Relaxed surfaces of Ni3Co2P3 (I-4m2)

Miller indices refer to the conventional cell with roughly a = 3.7 Å, c = 29.7 Å. A slab's termination, or an adsorbate's site, needn't be the most stable one. Unless it was free, the lattice is the bulk crystal's, which may come from another functional.

A (001) slab (8 Co, 12 Ni and 12 P atoms), relaxed in RPBE:
32
Lattice="5.2361 0 0 0 5.2363 0 0 0 26.9984" pbc="T T F"
P 0 0 6.92
P 2.618 2.618 6.92
Ni 1.309 1.309 8.175
Co 3.927 1.309 8.178
Co 1.309 3.927 8.178
Ni 3.927 3.927 8.175
P 2.618 0 9.511
P 0 2.618 9.511
Co 1.309 1.309 10.855
Ni 3.927 1.309 10.852
Ni 1.309 3.927 10.852
Co 3.927 3.927 10.855
P 0 0 12.144
P 2.618 2.618 12.144
Ni 1.309 1.309 13.499
Ni 3.927 1.309 13.499
Ni 1.309 3.927 13.499
Ni 3.927 3.927 13.499
P 2.618 0 14.854
P 0 2.618 14.854
Co 1.309 1.309 16.143
Ni 3.927 1.309 16.147
Ni 1.309 3.927 16.147
Co 3.927 3.927 16.143
P 0 0 17.488
P 2.618 2.618 17.488
Ni 1.309 1.309 18.823
Co 3.927 1.309 18.821
Co 1.309 3.927 18.821
Ni 3.927 3.927 18.823
P 2.618 0 20.078
P 0 2.618 20.078

A (001) slab with H added as an adsorbate (16 Co, 1 H, 24 Ni and 24 P atoms), relaxed in RPBE with the first 36 atoms held:
65
Lattice="5.2361 5.2363 0 -5.2361 5.2363 0 0 0 26.9984" pbc="T T F"
P 0 0 5.67
P -2.618 2.618 5.67
P 2.618 2.618 5.67
P 0 5.236 5.67
Co -1.309 1.309 6.928
Ni 1.309 1.309 6.925
Co -3.927 3.927 6.928
Ni -1.309 3.927 6.925
Co 1.309 3.927 6.928
Ni 3.927 3.927 6.925
Co -1.309 6.545 6.928
Ni 1.309 6.545 6.925
P 0 2.618 8.261
P -2.618 5.236 8.261
P 2.618 5.236 8.261
P 0 7.854 8.261
Ni -1.309 1.309 9.602
Co 1.309 1.309 9.605
Ni -3.927 3.927 9.602
Co -1.309 3.927 9.605
Ni 1.309 3.927 9.602
Co 3.927 3.927 9.605
Ni -1.309 6.545 9.602
Co 1.309 6.545 9.605
P 0 0 10.894
P -2.618 2.618 10.894
P 2.618 2.618 10.894
P 0 5.236 10.894
Ni -1.309 1.309 12.249
Ni 1.309 1.309 12.249
Ni -3.927 3.927 12.249
Ni -1.309 3.927 12.249
Ni 1.309 3.927 12.249
Ni 3.927 3.927 12.249
Ni -1.309 6.545 12.249
Ni 1.309 6.545 12.249
P 0 2.618 13.602
P -2.618 5.236 13.605
P 2.618 5.236 13.599
P 0 7.854 13.599
Co 1.309 1.309 14.896
Co -1.309 3.927 14.897
Ni 1.31 3.928 14.889
Co 3.927 3.927 14.881
Ni -1.307 6.548 14.897
Co 1.309 6.545 14.881
Ni 3.926 6.545 14.889
Ni 1.307 9.161 14.897
P 2.617 2.628 16.229
P 0.01 5.235 16.229
P 5.226 5.237 16.229
P 2.619 7.844 16.229
Co -1.309 1.309 17.564
Ni 1.306 1.312 17.564
Ni -1.306 3.924 17.564
Co 1.31 3.928 17.564
Ni 3.923 3.931 17.56
Ni 1.313 6.541 17.56
Co -1.3 6.555 17.554
Co 1.3 9.154 17.554
P 0 2.618 18.833
P -2.618 5.236 18.766
P 2.618 5.236 18.824
P 0 7.854 18.816
H -2.618 5.237 20.196

A (001) slab with S added as an adsorbate (16 Co, 24 Ni, 24 P and 1 S atoms), relaxed in RPBE with the first 36 atoms held:
65
Lattice="5.2361 5.2363 0 -5.2361 5.2363 0 0 0 26.9984" pbc="T T F"
P 0 0 5.67
P -2.618 2.618 5.67
P 2.618 2.618 5.67
P 0 5.236 5.67
Co -1.309 1.309 6.928
Ni 1.309 1.309 6.925
Co -3.927 3.927 6.928
Ni -1.309 3.927 6.925
Co 1.309 3.927 6.928
Ni 3.927 3.927 6.925
Co -1.309 6.545 6.928
Ni 1.309 6.545 6.925
P 0 2.618 8.261
P -2.618 5.236 8.261
P 2.618 5.236 8.261
P 0 7.854 8.261
Ni -1.309 1.309 9.602
Co 1.309 1.309 9.605
Ni -3.927 3.927 9.602
Co -1.309 3.927 9.605
Ni 1.309 3.927 9.602
Co 3.927 3.927 9.605
Ni -1.309 6.545 9.602
Co 1.309 6.545 9.605
P 0 0 10.894
P -2.618 2.618 10.894
P 2.618 2.618 10.894
P 0 5.236 10.894
Ni -1.309 1.309 12.249
Ni 1.309 1.309 12.249
Ni -3.927 3.927 12.249
Ni -1.309 3.927 12.249
Ni 1.309 3.927 12.249
Ni 3.927 3.927 12.249
Ni -1.309 6.545 12.249
Ni 1.309 6.545 12.249
P 0 2.618 13.602
P -2.618 5.236 13.6
P 2.618 5.236 13.604
P 0 7.854 13.599
Ni -1.308 1.31 14.897
Co -1.312 3.93 14.891
Ni 1.308 3.926 14.897
Co -3.924 6.543 14.891
Ni -1.307 6.547 14.891
Co 1.308 6.546 14.888
Co -1.308 9.163 14.888
Ni 1.307 9.162 14.891
P -0.003 0.002 16.233
P -2.616 2.615 16.233
P 2.616 2.621 16.233
P 0.003 5.234 16.233
Co -3.925 3.929 17.552
Ni -1.312 3.931 17.564
Co 1.31 3.928 17.574
Ni 3.919 3.935 17.563
Ni -3.924 6.542 17.564
Co -1.311 6.543 17.552
Ni 1.317 6.537 17.563
Co 3.926 6.544 17.574
P 0 2.618 18.818
P 2.618 5.236 18.834
P 0 7.854 18.781
P -2.618 5.236 18.865
S -2.618 5.236 20.816

A (001) slab with S added as an adsorbate (16 Co, 24 Ni, 24 P and 1 S atoms), relaxed in RPBE with the first 36 atoms held:
65
Lattice="5.2361 5.2363 0 -5.2361 5.2363 0 0 0 26.9984" pbc="T T F"
P 0 0 5.67
P -2.618 2.618 5.67
P 2.618 2.618 5.67
P 0 5.236 5.67
Co -1.309 1.309 6.928
Ni 1.309 1.309 6.925
Co -3.927 3.927 6.928
Ni -1.309 3.927 6.925
Co 1.309 3.927 6.928
Ni 3.927 3.927 6.925
Co -1.309 6.545 6.928
Ni 1.309 6.545 6.925
P 0 2.618 8.261
P -2.618 5.236 8.261
P 2.618 5.236 8.261
P 0 7.854 8.261
Ni -1.309 1.309 9.602
Co 1.309 1.309 9.605
Ni -3.927 3.927 9.602
Co -1.309 3.927 9.605
Ni 1.309 3.927 9.602
Co 3.927 3.927 9.605
Ni -1.309 6.545 9.602
Co 1.309 6.545 9.605
P 0 0 10.894
P -2.618 2.618 10.894
P 2.618 2.618 10.894
P 0 5.236 10.894
Ni -1.309 1.309 12.249
Ni 1.309 1.309 12.249
Ni -3.927 3.927 12.249
Ni -1.309 3.927 12.249
Ni 1.309 3.927 12.249
Ni 3.927 3.927 12.249
Ni -1.309 6.545 12.249
Ni 1.309 6.545 12.249
P -0.003 2.615 13.605
P -2.62 5.235 13.601
P 2.622 5.24 13.605
P 0.002 7.856 13.601
Ni -1.309 1.309 14.917
Co 1.309 1.311 14.885
Ni -3.927 3.927 14.901
Co -1.308 3.927 14.885
Ni 1.309 3.927 14.909
Co 3.926 3.927 14.885
Ni -1.309 6.545 14.887
Co 1.309 6.544 14.885
P -2.622 2.622 16.246
P -5.232 5.232 16.246
P -0.008 5.245 16.226
P -2.61 7.846 16.226
Co 1.309 3.927 17.548
Co -1.309 1.309 17.576
Co -3.927 3.927 17.576
Ni -1.301 3.936 17.553
Co -1.309 6.545 17.56
Ni 1.3 6.538 17.553
Ni -3.918 6.553 17.553
Ni -1.317 9.155 17.553
P 0.015 2.633 18.823
P -2.616 5.239 18.821
P 2.603 5.221 18.823
P -0.002 7.852 18.821
S -1.309 1.309 20.038
